Relaxed structures: amorphous SiO2/HfO2 with an oxide layer of 75% Pa and 25% Li

Each slab has the added oxide between SiO2 below and HfO2 above. Learned potentials melted, quenched and relaxed it. DFT then relaxed only its middle, for up to 12 steps.

A slab (Hf24Li2O112Pa6Si24), relaxed in r2SCAN:
168
Lattice="10.5 0 0 0 10.5 0 0 0 29" pbc="T T F"
O 7.79 6.24 5.194
O 4.939 6.402 5.246
O 10.41 6.859 5.184
O 6.233 4.165 5.419
O 9.533 4.225 5.524
O 2.525 7.428 5.569
O 0.733 9.463 5.556
O 2.498 0.951 5.734
Si 6.339 5.727 5.749
O 10.414 1.648 5.841
O 7.831 2.153 5.816
Si 9.263 5.832 5.777
Si 0.988 7.881 5.905
O 5.089 1.95 5.978
Si 1.001 0.464 6.182
Si 9.294 2.764 6.25
Si 6.422 2.822 6.287
Si 3.802 6.824 6.361
Si 3.625 1.691 6.646
O 2.949 3.075 7.132
O 4.55 7.909 7.326
O 3.467 5.588 7.394
O 6.349 5.993 7.356
O 9.305 6.053 7.401
O 0.857 7.606 7.507
O 1.061 4.887 7.744
O 0.977 0.293 7.788
O 7.126 8.416 7.831
O 3.947 0.714 7.879
O 9.174 3.035 7.874
O 6.599 3.22 7.874
Si 2.572 4.368 8.007
Si 0.24 6.236 8.137
Si 5.906 7.375 8.061
O 9.079 9.995 8.519
O 6.504 0.295 8.624
Si 7.565 9.588 8.85
Si 7.905 3.385 8.851
Si 0.077 10.379 9.037
Si 4.978 0.53 9.13
O 2.886 4.25 9.587
O 5.555 7.149 9.63
O 7.979 4.714 9.701
O 0.172 6.469 9.717
O 0.67 9.137 9.844
O 7.992 2.13 9.941
O 10.496 1.157 10.007
O 4.6 9.674 10.011
O 4.974 1.792 10.143
O 7.133 9.029 10.388
Si 5.568 8.493 10.559
Li 8.973 5.843 10.736
Si 0.345 7.801 10.696
Si 9.224 1.692 10.846
Si 2.814 4.334 11.2
O 1.802 7.583 11.438
Si 4.894 2.387 11.647
O 9.551 7.769 11.562
O 1.308 4.524 11.7
O 8.707 0.492 11.803
O 9.81 2.81 11.818
O 3.367 2.938 11.816
O 3.683 5.583 11.828
O 5.817 3.706 11.959
O 5.177 7.869 11.998
Li 8.007 8.36 12.189
Hf 5.677 5.623 12.345
Si 0.124 3.921 12.6
O 5.185 1.193 12.716
O 9.6 5.157 12.754
O 7.445 6.395 12.952
Pa 2.942 7.739 13.102
Si 8.542 0.398 13.4
O 3.039 9.841 13.416
O 7.437 9.689 13.587
Si 8.618 5.757 13.874
O 0.975 8.322 13.906
O 7.705 1.683 14.008
O 0.575 3.405 14.033
O 9.96 0.212 14.115
O 5.136 5.809 14.253
Pa 5.582 10.489 14.393
Hf 1.363 10.309 14.498
O 4.95 8.344 14.648
O 2.535 6.683 14.923
O 9.415 6.71 14.912
O 8.042 4.617 14.956
Si 5.434 6.971 15.374
O 1.795 1.464 15.547
O 5.331 2.124 15.563
Hf 0.679 7.405 15.761
Pa 7.369 2.626 15.909
O 6.944 7.079 15.918
Hf 0.766 3.238 15.983
O 3.005 3.658 16.028
O 4.127 10.4 15.963
O 7.056 0.296 16.132
O 1.642 9.259 16.146
O 0.88 5.311 16.257
O 9.38 2.41 16.436
Hf 2.916 5.504 16.62
Hf 3.48 1.722 16.737
O 4.546 6.766 16.726
Pa 8.314 5.942 17.058
O 9.707 7.572 17.332
O 6.617 4.245 17.439
Hf 3.428 9.083 17.425
O 2.05 7.396 17.575
O 1.463 2.724 17.893
O 9.425 4.476 17.959
O 5.634 9.217 18.081
Hf 7.309 10.42 18.05
O 2.979 0.229 18.175
O 9.166 10 18.182
O 4.288 2.482 18.427
O 7.215 1.829 18.515
O 2.688 5.124 18.592
O 7.477 6.876 18.887
Hf 6.026 3.409 19.225
Pa 9.714 2.776 19.262
Hf 9.471 8.383 19.337
O 3.895 7.949 19.445
Hf 2.574 3.271 19.47
O 10.492 6.581 19.549
Hf 5.972 7.928 19.549
Pa 1.906 6.938 19.688
O 0.327 1.439 19.903
O 0.754 8.945 19.986
O 7.494 9.273 19.996
O 7.722 3.992 20.072
O 0.789 4.118 20.112
O 4.357 4.236 20.143
O 5.919 2.849 21.68
O 9.42 2.85 21.681
O 2.421 2.85 21.68
O 2.418 8.1 21.681
O 5.92 8.1 21.683
O 9.42 8.1 21.683
O 2.421 0.125 21.876
O 5.923 0.124 21.875
O 9.42 0.124 21.88
O 2.424 5.375 21.873
O 5.92 5.375 21.876
O 9.421 5.373 21.879
Hf 0.672 4.261 22.164
Hf 4.171 4.261 22.165
Hf 7.669 4.261 22.165
Hf 0.671 9.511 22.167
Hf 4.171 9.512 22.165
Hf 7.67 9.511 22.169
Hf 2.422 1.597 23.263
Hf 5.921 1.596 23.263
Hf 9.421 1.596 23.265
Hf 2.422 6.845 23.263
Hf 5.92 6.846 23.265
Hf 9.422 6.846 23.265
O 0.671 2.887 23.634
O 4.17 2.889 23.636
O 7.667 2.888 23.635
O 0.671 8.136 23.638
O 4.167 8.139 23.635
O 7.67 8.138 23.641
O 0.671 0.448 23.69
O 4.172 0.449 23.689
O 7.67 0.448 23.694
O 0.674 5.696 23.689
O 4.171 5.698 23.692
O 7.669 5.699 23.689

A slab (Hf24Li2O112Pa6Si24), relaxed in r2SCAN:
168
Lattice="10.5 0 0 0 10.5 0 0 0 29" pbc="T T F"
O 8.519 3.264 5.246
O 7.074 5.351 5.175
O 4.987 6.878 5.335
O 9.658 9.838 5.366
O 0.181 1.954 5.514
O 0.359 4.674 5.527
O 10.15 7.222 5.537
O 5.812 2.971 5.613
O 3.707 4.437 5.649
O 2.232 6.563 5.605
O 7.643 7.976 5.615
Si 7.146 3.866 5.843
Si 6.57 6.749 5.825
Si 9.993 3.36 5.937
Si 3.713 6.039 5.997
Si 9.18 8.419 6.042
Si 0.732 6.16 6.106
Si 0.029 0.477 6.166
O 3.584 1.677 6.258
Si 4.358 3.107 6.347
O 1.559 10.446 6.374
Si 2.772 0.63 7.216
O 6.54 6.491 7.413
O 9.819 3.483 7.549
O 7.267 3.893 7.468
O 9.779 0.637 7.61
O 3.912 6.239 7.601
O 0.684 6.24 7.736
O 9.44 8.628 7.661
O 3.672 9.899 7.818
O 4.418 3.445 7.917
O 2.139 1.494 8.444
Si 8.556 4.02 8.423
Si 5.299 6.483 8.425
O 8.817 5.601 8.746
Si 9.726 9.904 8.687
Si 10.361 5.996 9.125
O 5.205 7.956 9.059
Si 4.087 9.123 9.162
Si 4.392 3.902 9.461
O 0.615 9.793 9.522
O 5.179 5.344 9.583
O 8.52 10.06 9.73
O 8.614 3.239 9.816
O 2.778 3.793 9.756
O 2.767 8.344 9.766
Si 2.115 2.275 9.887
O 0.166 7.333 9.954
O 4.851 10.235 10.041
O 0.209 4.825 10.217
Si 1.22 8.508 10.297
O 0.573 2.304 10.354
O 5.093 3.004 10.607
Si 9.982 3.44 10.704
O 2.981 1.607 11.087
Si 8.291 10.207 11.336
Si 5.355 10.014 11.573
O 8.135 1.264 11.692
O 6.873 9.438 11.678
Si 4.332 2.196 11.835
O 1.416 8.428 11.897
O 9.53 3.386 12.248
O 4.273 8.991 12.153
O 9.453 9.522 12.184
O 5.275 0.944 12.297
Pa 3.33 7.226 12.647
Si 8.561 2.234 12.934
O 4.142 3.007 13.194
Li 7.912 7.428 13.23
O 5.231 7.032 13.51
O 1.734 0.401 13.586
O 7.261 2.853 13.646
Pa 0.382 9.29 13.84
O 2.74 5.765 13.881
O 9.454 1.315 13.951
O 9.735 7.539 13.994
O 2.449 8.208 14.249
Li 2.855 3.876 14.282
Si 2.14 1.047 15.049
O 7.218 6.869 15.007
Pa 5.634 2.461 15.119
Si 5.626 7.261 15.092
O 1.676 2.585 15.279
O 3.714 0.785 15.422
O 5.46 8.821 15.568
O 9.095 9.52 15.586
O 7.046 0.991 15.693
O 4.119 3.788 15.812
Hf 2.462 6.711 15.838
O 0.982 0.201 15.903
Hf 8.975 1.091 15.871
O 1.067 5.281 15.969
O 4.567 6.422 15.962
Pa 9.002 7.45 16.12
O 0.7 7.971 16.127
O 9.378 3.04 16.359
O 6.743 3.728 16.376
Hf 0.835 3.609 16.843
O 2.922 8.54 16.895
Pa 4.561 9.828 17.221
O 5.129 2.021 17.544
O 9.351 5.884 17.596
O 7.349 7.944 17.568
Hf 1.161 9.424 17.608
Hf 8.131 4.229 17.799
Pa 4.471 4.286 17.843
O 2.886 5.914 17.814
O 9.552 0.556 17.889
O 2.733 0.298 17.991
O 2.425 3.156 18.096
O 6.385 5.383 18.154
O 9.864 8.432 18.197
O 6.418 10.451 18.182
O 10.2 3.509 18.648
Hf 8.16 9.533 18.621
O 4.724 8.173 18.867
O 7.727 2.811 19.097
O 1.665 8.566 19.32
Hf 6.091 1.617 19.41
Hf 6.333 6.975 19.413
Hf 2.883 1.692 19.461
Hf 9.67 1.84 19.527
Hf 9.754 6.811 19.528
Hf 2.889 7.05 19.484
O 4.564 3.087 19.675
O 0.989 0.981 19.909
O 8.166 5.622 19.926
O 4.471 0.471 19.975
O 8.043 0.528 20.044
O 4.571 5.842 19.974
O 1.03 5.972 19.963
O 7.998 8.193 20.029
O 2.781 1.713 21.619
O 6.286 1.71 21.619
O 9.783 1.713 21.622
O 2.78 6.964 21.621
O 6.285 6.96 21.616
O 9.786 6.961 21.616
O 2.784 4.434 21.816
O 6.284 4.433 21.809
O 9.785 4.433 21.818
O 2.783 9.686 21.818
O 6.285 9.682 21.812
O 9.783 9.684 21.813
Hf 1.032 0.3 22.105
Hf 4.534 0.298 22.102
Hf 8.034 0.299 22.103
Hf 1.034 5.549 22.105
Hf 4.534 5.548 22.1
Hf 8.034 5.547 22.099
Hf 2.784 2.962 23.205
Hf 6.284 2.962 23.202
Hf 9.783 2.962 23.209
Hf 2.783 8.212 23.206
Hf 6.284 8.21 23.202
Hf 9.783 8.211 23.202
O 1.033 1.667 23.58
O 4.533 1.665 23.574
O 8.034 1.667 23.578
O 1.034 4.11 23.632
O 4.535 4.107 23.627
O 8.03 4.11 23.629
O 1.031 6.917 23.579
O 4.536 6.915 23.575
O 8.035 6.916 23.572
O 1.031 9.36 23.63
O 4.535 9.357 23.629
O 8.032 9.358 23.63

A slab (Hf24Li2O112Pa6Si24), relaxed in r2SCAN:
168
Lattice="10.5 0 0 0 10.5 0 0 0 29" pbc="T T F"
O 1.726 0.815 5.136
O 8.563 4.352 5.19
O 4.494 1.259 5.335
O 8.873 7.211 5.269
O 9.904 9.843 5.258
O 7.326 1.817 5.46
O 9.898 2.016 5.495
O 2.766 3.223 5.518
O 5.592 3.574 5.742
Si 0.227 0.651 5.798
Si 2.967 1.622 5.829
Si 8.208 5.837 5.846
O 6.58 5.995 5.799
Si 8.563 2.838 5.876
Si 5.797 2.002 6.003
O 1.761 5.754 6.022
Si 9.53 8.482 6.085
Si 2.728 4.519 6.471
Si 5.654 4.928 6.607
O 0.451 7.987 6.639
O 4.114 5.325 6.732
Si 1.43 6.865 7.173
O 8.553 8.902 7.298
O 0.432 0.506 7.414
O 2.876 1.287 7.423
O 8.64 5.703 7.417
O 8.455 3.114 7.489
O 5.712 1.647 7.574
O 4.454 9.74 7.63
O 2.737 7.598 7.803
O 2.188 3.916 7.886
O 6.353 4.644 8.053
Si 7.969 4.474 8.264
Si 5.351 0.346 8.437
Si 1.719 0.686 8.398
O 0.811 6.047 8.425
Si 3.505 8.791 8.552
O 6.681 10.021 8.716
Si 8.082 9.222 8.796
Si 1.331 4.636 9.047
O 2.318 9.802 9.032
O 0.019 3.79 9.322
O 9.255 10.062 9.534
O 0.964 1.369 9.627
O 4.55 8.225 9.692
O 7.4 7.997 9.761
O 4.723 0.781 9.883
O 8.146 4.407 9.859
Si 10.084 0.759 10.277
O 2.272 4.636 10.354
O 9.092 2.003 10.534
Si 9.447 3.59 10.513
Si 5.956 8.254 10.56
Si 5.229 0.532 11.427
O 6.079 9.647 11.399
O 0.181 0.179 11.625
O 4.556 3.812 11.563
Si 3.09 4.478 11.712
Li 8.049 5.455 11.68
O 5.7 7.102 11.711
O 0.538 7.465 11.689
O 6.181 1.776 11.89
O 9.757 4.315 11.856
O 3.285 6.042 12.192
O 4.065 0.415 12.553
Si 5.677 3.168 12.572
O 6.866 4.231 12.825
O 2.351 3.725 12.939
Si 4.539 6.896 12.857
Si 0.071 0.064 13.201
Pa 1.348 7.329 13.33
O 3.647 8.199 13.264
Li 10.13 3.464 13.428
O 9.38 9.488 13.443
O 1.404 9.718 13.711
O 7.767 7.175 13.778
O 10.299 1.481 13.903
O 5.018 2.777 14.04
O 5.08 6.08 14.147
O 9.186 4.895 14.459
Pa 3.458 10.16 14.488
Pa 7.179 5.401 14.744
O 1.896 5.923 14.779
O 2.268 1.529 15.005
Pa 2.986 3.574 15.008
O 10.236 7.406 15.046
O 7.822 0.341 15.136
Pa 8.395 8.734 15.063
O 5.473 9.523 15.076
O 0.862 3.692 15.439
Pa 6.326 1.465 15.825
Hf 0.05 5.535 15.834
Hf 0.198 1.774 15.916
O 6.787 3.702 15.892
O 3.139 8.615 15.998
O 4.453 1.092 16.202
O 6.854 7.306 16.228
O 10.243 10.302 16.214
O 9.103 2.63 16.618
Hf 5.047 8.259 16.706
O 3.26 3.399 16.967
O 8.821 5.565 16.962
O 8.895 8.6 17.386
O 1.068 5.92 17.623
O 6.257 9.463 17.723
Si 10.095 9.68 17.718
O 1.113 2.002 17.771
O 6.82 2.116 17.858
Hf 8.048 3.806 17.855
O 4.212 6.441 17.911
O 6.655 5.381 18.056
Hf 2.325 7.56 18.127
O 0.94 8.922 18.085
Hf 7.86 7.079 18.237
O 3.89 8.798 18.521
O 9.609 0.273 18.808
Hf 2.871 2.357 18.806
O 9.648 3.706 19.131
O 4.358 0.938 19.16
O 4.394 3.665 19.407
Hf 5.261 5.508 19.387
O 9.26 6.558 19.443
Hf 0.06 1.837 19.532
Hf 0.374 5.431 19.504
Hf 5.408 9.541 19.521
Hf 5.891 2.166 19.612
O 6.411 7.455 19.722
O 1.778 0.91 19.941
O 1.652 3.712 19.913
O 1.823 6.955 19.924
O 6.971 3.863 19.97
O 6.823 0.413 20.06
O 0.405 2.118 21.621
O 5.654 2.118 21.627
O 0.403 5.62 21.623
O 5.652 5.621 21.628
O 0.402 9.118 21.622
O 5.651 9.119 21.628
O 2.933 2.119 21.821
O 8.182 2.12 21.825
O 2.931 5.619 21.822
O 8.18 5.622 21.826
O 2.93 9.119 21.822
O 8.179 9.12 21.825
Hf 1.819 0.37 22.105
Hf 7.069 0.37 22.113
Hf 1.82 3.868 22.106
Hf 7.07 3.87 22.111
Hf 1.818 7.369 22.106
Hf 7.066 7.371 22.115
Hf 4.405 2.118 23.212
Hf 9.657 2.119 23.209
Hf 4.403 5.618 23.212
Hf 9.656 5.62 23.209
Hf 4.402 9.119 23.212
Hf 9.655 9.119 23.209
O 0.451 0.37 23.577
O 3.258 0.37 23.635
O 5.699 0.369 23.585
O 8.51 0.37 23.638
O 0.451 3.867 23.577
O 3.259 3.869 23.636
O 5.7 3.869 23.582
O 8.512 3.872 23.637
O 0.451 7.37 23.58
O 3.258 7.369 23.634
O 5.699 7.369 23.587
O 8.511 7.371 23.638

A slab (Hf24Li2O112Pa6Si24), relaxed in r2SCAN:
168
Lattice="10.5 0 0 0 10.5 0 0 0 29" pbc="T T F"
O 9.453 1.031 5.231
O 2.692 1.472 5.244
O 0.976 9.902 5.223
O 9.105 8.671 5.43
O 3.424 9.337 5.416
O 3.265 4.152 5.466
O 4.354 6.725 5.489
O 8.498 3.562 5.613
Si 9.963 10.041 5.743
Si 2.359 10.477 5.838
O 0.69 3.065 5.862
O 5.934 4.643 5.901
Si 9.647 2.476 6.026
Si 2.338 2.895 5.994
O 8.193 6.123 5.957
Si 4.397 5.188 6.104
Si 4.208 8.184 6.236
Si 7.524 4.675 6.341
O 5.645 8.907 6.515
Si 8.807 7.499 6.563
O 10.143 7.243 7.426
O 9.979 10.101 7.365
O 2.252 0.192 7.471
O 9.347 2.107 7.589
O 2.799 2.696 7.55
O 3.351 7.867 7.59
O 7.481 0.161 7.717
O 3.961 5.355 7.673
O 7.769 8.031 7.67
Si 6.704 9.219 7.7
O 7.533 4.379 7.928
Si 9.003 0.622 8.146
Si 2.952 1.328 8.415
Si 3.072 6.487 8.425
O 1.5 6.109 8.558
O 4.458 0.77 8.679
Si 0.35 7.148 8.873
O 5.862 9.176 9.126
Si 7.172 4.942 9.41
O 1.163 8.447 9.373
O 9.279 0.514 9.722
O 7.317 6.531 9.75
O 2.078 1.486 9.77
O 5.713 4.428 9.831
Si 4.813 10.185 9.849
O 3.713 6.465 9.924
O 9.901 6.541 10.037
O 10.33 2.833 10.405
O 8.274 4.342 10.428
O 3.414 9.554 10.365
O 2.36 3.931 10.467
O 8.777 8.721 10.649
Si 1.432 2.627 10.716
Si 8.53 7.117 10.694
Si 1.971 8.845 10.761
Si 9.667 10.03 10.96
O 5.555 0.486 11.069
Si 8.948 3.146 11.189
Pa 4.148 4.826 11.188
O 0.793 9.954 11.243
O 7.654 2.135 11.546
O 2.163 7.78 11.882
Si 6.073 1.682 12.021
O 5.078 2.949 12.104
O 8.177 6.745 12.223
O 1.429 2.267 12.312
O 9.257 0.2 12.361
Li 0.833 0.513 12.849
O 9.399 3.352 12.765
O 5.316 5.767 12.884
O 2.826 4.458 13.08
Li 2.193 6.676 13.231
O 6.509 1.107 13.497
Hf 8.545 1.561 13.618
O 0.464 5.945 13.675
Hf 6.984 6.599 13.795
Pa 0.88 3.739 13.922
O 10.443 1.376 14.475
O 10.195 8.596 14.575
Pa 4.407 4.494 14.75
Si 10.276 6.956 14.757
O 6.366 8.142 14.784
O 3.142 6.174 14.883
O 7.778 2.886 15.018
O 8.763 6.319 15.036
O 6.531 5.141 15.097
O 5.004 2.647 15.239
O 8.272 0.335 15.437
O 2.347 2.891 15.367
O 10.291 4.024 15.686
O 1.879 0.164 15.826
Hf 6.42 1.437 15.812
O 5.375 10.317 15.901
Pa 10.244 10.296 15.964
Hf 8.255 4.49 16.124
O 0.704 6.835 16.086
Si 5.702 8.77 16.123
Si 2.176 1.648 16.433
O 4.374 8.011 16.565
Hf 2.929 6.734 16.756
O 4.35 5.127 16.896
O 0.775 1.85 17.269
O 6.736 8.677 17.426
O 3.384 1.721 17.515
O 8.682 2.813 17.475
O 9.564 8.744 17.466
O 1.833 8.26 17.733
O 7.07 5.096 17.759
O 1.55 5.234 17.771
O 9.516 5.371 17.835
O 6.211 1.837 17.85
Hf 0.059 3.562 18.086
Hf 0.122 7.119 18.06
Hf 5.313 5.279 18.702
O 8.874 0.324 18.879
O 3.769 6.603 18.928
Pa 7.878 9.038 19.107
Pa 4.508 1.636 19.25
Hf 7.872 2.05 19.221
O 4.017 10.208 19.314
O 3.989 3.844 19.357
Hf 2.411 5.158 19.548
Hf 8.194 5.371 19.493
O 9.084 7.225 19.518
Hf 2.497 8.931 19.488
O 9.174 3.571 19.735
O 1.207 3.582 19.821
O 6.498 6.675 19.818
O 6.51 0.257 19.906
O 6.483 3.602 19.889
O 1.279 6.978 19.899
O 1.234 10.244 19.914
O 2.526 1.759 21.555
O 7.777 1.759 21.556
O 2.526 5.253 21.553
O 7.775 5.255 21.558
O 2.525 8.758 21.55
O 7.774 8.757 21.555
O 5.248 1.754 21.744
O 5.248 5.251 21.75
O 10.496 5.257 21.749
O 5.247 8.753 21.747
O 10.498 1.762 21.751
O 10.497 8.758 21.751
Hf 1.113 0.009 22.037
Hf 6.363 0.005 22.037
Hf 1.116 3.51 22.039
Hf 6.366 3.503 22.038
Hf 1.111 7.007 22.034
Hf 6.362 7.003 22.038
Hf 3.78 1.753 23.138
Hf 9.029 1.758 23.142
Hf 3.777 5.251 23.139
Hf 9.028 5.256 23.142
Hf 3.775 8.752 23.136
Hf 9.025 8.756 23.141
O 2.482 0.004 23.51
O 7.732 0.007 23.513
O 2.485 3.507 23.514
O 7.734 3.507 23.514
O 2.481 7.008 23.506
O 7.73 7.01 23.513
O 4.924 0.003 23.56
O 10.174 0.009 23.562
O 4.927 3.5 23.563
O 10.177 3.51 23.567
O 4.922 7.001 23.562
O 10.173 7.006 23.563

A slab (Hf24Li2O112Pa6Si24), relaxed in r2SCAN:
168
Lattice="10.5 0 0 0 10.5 0 0 0 29" pbc="T T F"
O 9.097 1.572 5.096
O 8.231 4.339 5.185
O 7.171 6.848 5.186
O 8.261 9.441 5.242
O 0.413 10.182 5.486
Si 9.341 0.075 5.747
O 3.192 10.084 5.837
Si 8.939 3.014 5.888
O 5.529 4.785 5.857
Si 7.1 5.345 5.867
Si 7.196 8.347 5.874
O 5.653 8.899 5.892
O 5.599 0.946 6.071
O 2.897 3.779 6.31
O 10.487 3.394 6.399
Si 4.717 10.113 6.457
Si 1.708 10.411 6.469
O 1.726 1.472 6.908
O 7.702 2.66 6.912
Si 4.393 4.19 6.915
Si 1.526 3.075 6.973
Si 6.295 1.896 7.209
O 9.164 0.213 7.365
O 7.541 5.536 7.426
O 7.702 8.119 7.404
O 5.116 2.912 7.611
O 1.435 9.415 7.726
O 4.138 5.215 8.148
O 4.487 10.1 8.066
O 6.744 0.899 8.4
Si 7.386 6.855 8.37
O 1.603 3.578 8.506
Si 8.28 0.438 8.686
O 5.848 6.997 8.869
Si 4.777 5.91 9.419
Si 1.333 9.386 9.366
O 0.294 5.463 9.47
O 8.831 1.691 9.592
O 8.426 6.78 9.576
O 8.436 9.62 9.594
Si 4.323 9.931 9.653
Si 1.237 4.215 9.947
O 2.84 9.263 9.941
O 0.3 8.257 10.043
O 0.42 0.067 10.105
Si 9.406 5.691 10.236
O 8.628 4.257 10.257
O 5.333 4.668 10.29
O 3.714 6.773 10.266
O 4.23 0.878 10.382
O 5.565 9.172 10.35
Si 9.274 2.807 10.646
Si 9.736 9.46 10.591
O 0.373 3.037 10.693
O 2.229 4.71 11.123
O 9.791 6.169 11.738
Si 5.176 4.144 11.808
Si 4.39 1.118 11.977
O 9.006 9.49 12.022
O 4.351 2.75 12.09
O 8.824 2.478 12.188
O 6.673 3.912 12.249
Pa 2.991 6.746 12.209
Pa 6.515 8.851 12.228
O 7.345 6.899 12.345
O 5.708 0.347 12.546
Li 2.385 3.302 12.601
O 4.67 8.027 12.587
O 4.412 5.249 12.682
O 3.067 0.603 12.759
Si 8.749 6.331 12.974
Si 7.906 3.456 13.128
Li 9.456 0.185 13.512
O 1.83 8.804 13.488
O 8.648 4.825 13.637
O 0.674 0.866 13.828
Si 2.009 10.402 13.775
O 9.31 7.382 14.031
O 2.56 6.219 14.156
O 7.354 2.616 14.365
O 2.171 3.216 14.565
O 6.721 8.518 14.662
O 4.021 8.501 15.276
O 8.541 0.036 15.446
O 2.353 0.08 15.379
Hf 1.235 1.851 15.608
O 9.938 2.761 15.73
Pa 1.97 7.871 15.681
Hf 8.589 8.106 15.733
Si 5.511 8.868 15.702
Hf 2.832 4.653 15.833
O 0.899 6.088 15.977
O 10.471 8.912 16.012
Pa 7.891 1.798 16.217
O 5.593 10.412 16.209
O 8.663 6.289 16.461
O 4.265 3.506 16.564
Hf 9.919 4.733 16.631
O 3.515 6.394 16.673
O 5.898 8.116 17.146
O 1.541 4 17.208
O 8.072 3.707 17.257
O 1.161 1.122 17.695
O 8.506 8.69 17.791
O 1.453 8.404 17.884
O 8.978 1.12 17.992
O 6.391 1.503 18.041
Pa 10.284 9.91 18.065
Hf 5.158 10.189 18.191
O 5.817 4.913 18.302
Hf 4.834 6.662 18.262
Hf 4.895 3.065 18.39
O 10.08 4.888 18.572
O 3.869 1.068 18.667
O 4.03 8.654 18.873
O 3.179 3.379 19.338
Hf 1.547 4.777 19.343
O 3.177 6.208 19.291
Pa 7.928 4.757 19.397
Hf 2.083 1.546 19.51
Hf 7.726 1.312 19.667
Hf 2.271 8.043 19.659
Hf 7.704 8.303 19.671
O 8.688 6.641 19.852
O 6.109 6.957 19.904
O 8.927 10.015 19.929
O 1.239 10.087 19.931
O 6.297 10.058 19.879
O 8.72 3.004 19.985
O 0.85 3.016 20.09
O 6.179 2.986 20.071
O 0.902 6.616 20.114
O 2.092 1.336 21.7
O 7.344 1.344 21.707
O 2.094 4.84 21.702
O 7.344 4.834 21.707
O 2.093 8.338 21.706
O 7.343 8.338 21.706
O 4.816 1.339 21.896
O 10.065 1.338 21.896
O 4.816 4.837 21.9
O 10.066 4.839 21.898
O 4.817 8.338 21.901
O 10.065 8.339 21.899
Hf 0.68 3.089 22.182
Hf 5.933 3.088 22.192
Hf 0.681 6.589 22.188
Hf 5.93 6.587 22.19
Hf 0.681 10.089 22.186
Hf 5.931 10.09 22.188
Hf 3.344 1.337 23.286
Hf 8.596 1.338 23.291
Hf 3.344 4.836 23.288
Hf 8.596 4.837 23.291
Hf 3.345 8.337 23.289
Hf 8.595 8.338 23.29
O 2.05 3.089 23.655
O 4.491 3.086 23.714
O 7.301 3.091 23.67
O 9.744 3.087 23.711
O 2.05 6.589 23.663
O 4.492 6.587 23.714
O 7.301 6.59 23.663
O 9.742 6.588 23.714
O 2.05 10.092 23.661
O 4.491 10.088 23.712
O 7.301 10.092 23.661
O 9.742 10.088 23.714
